Relaxed structures from a DFT study of interstitial Cl in amorphous Ga-Zn oxide (Ga:Zn = 1:5)

They can include metastable forms and reference structures, such as a clean host or a free molecule. Learned potentials proposed many of the starting structures, and made any amorphous part.

A periodic cell (ClGa12O78Zn60, charge -1), relaxed in r2SCAN:
151
Lattice="12.3414 0 0 0 12.3414 0 0 0 12.3414" pbc="T T T"
Zn 3.518 7.566 0.04
Ga 0.291 11.698 0.247
Zn 6.331 2.6 0.275
Zn 3.169 10.225 0.336
Zn 2.87 2.825 0.521
O 0.894 3.815 0.453
Zn 6.433 10.913 0.599
O 4.846 3.76 0.691
O 4.534 11.551 0.703
Zn 11.949 8.287 0.781
O 8.077 2.185 0.88
Ga 1.538 5.47 0.96
Zn 8.695 8.165 0.985
O 9.547 11.938 0.998
Zn 9.193 3.796 1.305
O 6.91 9.095 1.323
O 0.113 10.156 1.316
O 0.057 0.721 1.428
O 0.164 6.578 1.371
Ga 6.252 7.361 1.529
O 2.857 8.707 1.486
O 7.853 6.483 1.68
Ga 8.35 0.669 1.938
O 10.285 8.599 1.931
Zn 0.261 2.732 1.999
Zn 10.51 10.554 1.966
Zn 4.519 5.028 2.143
O 6.969 11.861 2.209
O 2.379 2.381 2.254
O 10.944 3.739 2.389
O 2.598 5.297 2.453
Zn 1.523 9.823 2.597
Zn 11.481 5.606 2.681
Zn 4.444 11.788 2.686
Zn 1.625 0.699 2.801
O 5.009 6.9 2.776
Zn 11.154 0.572 3.202
O 8.22 3.877 3.197
Zn 3.851 8.45 3.246
Zn 7.013 10.101 3.188
O 2.456 11.457 3.235
O 9.218 1.177 3.532
Zn 8.181 5.825 3.468
O 5.025 10.03 3.501
O 4.69 1.113 3.604
Zn 3.628 2.697 3.729
O 5.052 4.099 3.73
O 10.828 11.167 3.72
O 0.221 1.66 3.82
Ga 10.024 8.213 3.782
Zn 9.839 3.075 3.917
O 10.071 6.329 3.858
O 8.393 8.994 4.024
Zn 6.672 3.201 4.12
Ga 2.19 5.295 4.278
O 2.181 9.011 4.252
O 0.423 5.88 4.384
Zn 5.21 5.912 4.709
Zn 0.754 7.811 4.886
O 11.369 8.632 4.929
O 2.317 3.588 5.019
O 7.058 6.088 4.996
Zn 8.288 0.394 5.074
O 3.407 6.378 5.112
Zn 2.404 10.901 5.15
Zn 5.388 0.479 5.23
Zn 0.463 2.855 5.242
O 6.967 11.287 5.172
Zn 11.31 10.548 5.437
O 6.768 1.853 5.502
O 10.88 3.389 5.49
Zn 11.02 5.458 5.489
Zn 5.252 10.229 5.458
Zn 8.19 9.845 5.762
O 4.006 11.681 6.167
O 5.141 8.573 6.264
O 0.762 11.061 6.287
Zn 3.398 7.846 6.44
Ga 7.745 6.598 6.597
O 9.779 10.626 6.626
Cl 5.093 3.935 6.698
O 9.396 5.806 6.733
O 1.487 7.927 6.717
O 8.833 1.02 6.849
Zn 10.38 2.19 6.966
O 0.983 2.272 7.037
Zn 2.822 3.191 7.008
O 8.029 8.379 7.06
Zn 0.62 0.353 7.335
Ga 7.2 1.797 7.347
O 12.006 5.348 7.321
Zn 0.659 9.501 7.528
Zn 1.327 6.29 7.659
Zn 9.696 8.983 7.803
Zn 4.291 0.151 7.978
O 11.169 0.69 8.042
O 6.552 6.197 7.957
Zn 5.843 8.088 7.97
O 6.199 0.503 8.179
Zn 0.153 3.596 8.198
O 2.444 4.786 8.198
Ga 10.333 5.267 8.166
Zn 9.514 11.916 8.166
Zn 4.325 5.52 8.288
O 3.548 1.938 8.395
O 3.89 7.377 8.389
O 10.447 3.472 8.505
O 11.464 8.682 8.456
O 7.642 3.01 8.646
Zn 6.887 4.671 9.087
O 1.632 9.819 9.15
O 1.22 0.385 9.283
O 9.364 10.228 9.35
Zn 2.655 8.236 9.575
Zn 2.041 2.1 9.7
Zn 9.234 2.461 9.689
O 10.434 6.221 9.736
O 1.172 6.836 9.652
O 6.33 8.639 9.729
Zn 4.756 2.56 9.804
O 4.976 4.488 9.849
Ga 11.825 7.481 9.815
O 4.002 11.607 9.797
O 8.826 0.556 9.911
Zn 11.733 0.923 9.886
Zn 6.931 0.267 10.007
Ga 2.156 11.306 9.993
O 0.725 3.55 10.053
Zn 1.924 5.083 10.166
Zn 5.093 10.015 10.347
Zn 11.006 10.034 10.293
Zn 7.966 9.537 10.381
O 7.588 5.381 10.738
Zn 6.691 7.103 10.81
O 5.874 1.547 11.071
O 10.692 2.089 11.063
O 3.596 9.034 11.114
O 6.734 10.936 11.059
O 11.479 11.683 11.143
O 3.215 2.032 11.224
Ga 9.234 6.032 11.199
O 11.566 8.502 11.286
O 8.59 7.819 11.428
Zn 4.265 0.418 11.559
Zn 9.742 0.393 11.629
Zn 11.663 3.678 11.576
Zn 4.736 5.073 11.624
O 1.955 11.5 11.83
O 2.743 5.784 11.874
O 10.101 4.807 12.229
O 5.378 6.838 12.279

A periodic cell (ClGa12O78Zn60, charge -1), relaxed in HSE06:
151
Lattice="12.3414 0 0 0 12.3414 0 0 0 12.3414" pbc="T T T"
Zn 3.524 7.57 0.047
Ga 0.291 11.685 0.241
Zn 6.325 2.595 0.279
Zn 3.171 10.223 0.317
Zn 2.87 2.841 0.514
O 0.896 3.825 0.451
Zn 6.422 10.905 0.605
O 4.843 3.767 0.69
O 4.529 11.549 0.704
Zn 11.935 8.281 0.771
O 8.069 2.194 0.899
Ga 1.537 5.475 0.965
Zn 8.682 8.156 0.999
O 9.566 11.955 1.01
Zn 9.198 3.8 1.301
O 6.899 9.088 1.331
O 0.117 10.147 1.305
O 0.062 0.713 1.411
O 0.171 6.582 1.377
Ga 6.246 7.36 1.539
O 2.863 8.718 1.485
O 7.84 6.483 1.692
Ga 8.357 0.673 1.939
O 10.28 8.599 1.928
Zn 0.268 2.732 1.989
Zn 10.519 10.548 1.968
O 2.384 2.368 2.242
Zn 4.512 5.026 2.151
O 6.987 11.861 2.197
O 10.947 3.746 2.377
O 2.588 5.284 2.457
Zn 1.527 9.824 2.597
Zn 11.488 5.612 2.691
Zn 4.426 11.783 2.688
Zn 1.61 0.698 2.788
O 4.998 6.9 2.773
Zn 11.149 0.574 3.173
O 8.229 3.88 3.215
Zn 3.852 8.464 3.243
Zn 7.009 10.113 3.192
O 2.442 11.46 3.237
O 9.22 1.174 3.534
Zn 8.188 5.824 3.476
O 5.025 10.038 3.512
O 4.685 1.105 3.604
Zn 3.63 2.693 3.716
O 5.056 4.094 3.729
O 10.876 11.169 3.707
O 0.209 1.671 3.8
Ga 10.03 8.218 3.78
Zn 9.854 3.073 3.907
O 10.075 6.339 3.86
O 8.408 9.01 4.012
Zn 6.681 3.215 4.137
Ga 2.19 5.286 4.282
O 2.181 9.011 4.254
O 0.429 5.876 4.389
Zn 5.207 5.9 4.709
Zn 0.757 7.811 4.894
O 11.372 8.634 4.923
O 2.317 3.58 5.013
O 7.054 6.1 4.996
Zn 8.281 0.404 5.082
O 3.403 6.362 5.12
Zn 2.396 10.907 5.149
Zn 5.393 0.484 5.224
Zn 0.465 2.841 5.237
O 6.97 11.289 5.174
Zn 11.311 10.55 5.43
O 6.766 1.86 5.515
O 10.884 3.387 5.49
Zn 11.016 5.451 5.494
Zn 5.252 10.239 5.47
Zn 8.194 9.838 5.756
O 4.008 11.691 6.166
O 5.129 8.595 6.288
O 0.761 11.063 6.295
Zn 3.403 7.831 6.441
Ga 7.753 6.594 6.592
O 9.777 10.636 6.617
Cl 5.09 3.931 6.699
O 9.388 5.779 6.734
O 1.489 7.923 6.721
O 8.831 1.032 6.852
Zn 10.376 2.199 6.973
O 0.975 2.273 7.036
Zn 2.818 3.186 7.005
O 8.053 8.366 7.044
Zn 0.613 0.355 7.345
O 11.998 5.356 7.328
Ga 7.201 1.798 7.355
Zn 0.674 9.498 7.532
Zn 1.321 6.29 7.666
Zn 9.702 9.004 7.798
O 6.56 6.191 7.941
Zn 4.301 0.153 7.981
O 11.165 0.693 8.046
Zn 5.834 8.06 7.975
O 6.207 0.505 8.184
Zn 0.16 3.608 8.198
O 2.428 4.775 8.2
Ga 10.329 5.262 8.164
Zn 9.512 11.922 8.162
Zn 4.306 5.499 8.292
O 3.552 1.937 8.393
O 3.879 7.355 8.39
O 10.451 3.476 8.511
O 11.468 8.697 8.467
O 7.643 3.015 8.643
Zn 6.879 4.674 9.085
O 1.647 9.822 9.148
O 1.22 0.383 9.287
O 9.362 10.231 9.35
Zn 2.652 8.232 9.573
Zn 2.048 2.093 9.699
Zn 9.235 2.458 9.69
O 10.421 6.232 9.72
O 1.161 6.834 9.656
O 6.332 8.636 9.724
Zn 4.751 2.56 9.812
Ga 11.817 7.48 9.808
O 3.999 11.602 9.795
O 8.826 0.558 9.921
Zn 11.73 0.914 9.886
O 4.973 4.487 9.855
Zn 6.933 0.269 10.015
Ga 2.158 11.307 9.99
O 0.729 3.543 10.053
Zn 1.908 5.086 10.17
Zn 5.095 10.01 10.343
Zn 11.012 10.028 10.281
Zn 7.961 9.54 10.376
O 7.592 5.393 10.724
Zn 6.699 7.115 10.828
O 5.871 1.545 11.078
O 10.697 2.087 11.065
O 3.602 9.024 11.11
O 6.728 10.931 11.063
O 11.481 11.674 11.141
O 3.216 2.026 11.225
Ga 9.233 6.038 11.187
O 11.559 8.491 11.278
O 8.593 7.818 11.438
Zn 4.266 0.412 11.552
Zn 9.758 0.396 11.633
Zn 11.663 3.679 11.57
Zn 4.733 5.081 11.627
O 1.949 11.489 11.821
O 2.738 5.791 11.882
O 10.096 4.814 12.213
O 5.381 6.838 12.287
